Relaxed point defects in SmIr2Si2 (I4/mmm)

Each is one defect in a periodic cell, named by the atoms that it adds and removes. Nearby atoms may have rearranged, and its site needn't be the most stable one. Unless it was free, the lattice is the bulk crystal's, which may come from another functional.

One interstitial H atom (HIr4Si4Sm2), relaxed in r2SCAN with the lattice free:
11
Lattice="4.0863 4.1008 0 4.0925 -4.107 0 -6.1387 6.1604 -5.0527" pbc="T T T"
Si -4.096 4.168 -3.864
Si -0.005 4.175 -3.864
Ir -0.004 2.118 -2.564
Ir -2.051 4.171 -2.623
Ir 2.039 4.168 -2.574
Ir -0.007 6.222 -2.576
Si 2.041 -1.917 -1.311
Si 2.043 2.046 -1.311
H 2.039 4.168 -0.879
Sm 0.042 0.04 -0.022
Sm 4.042 0.089 -0.022
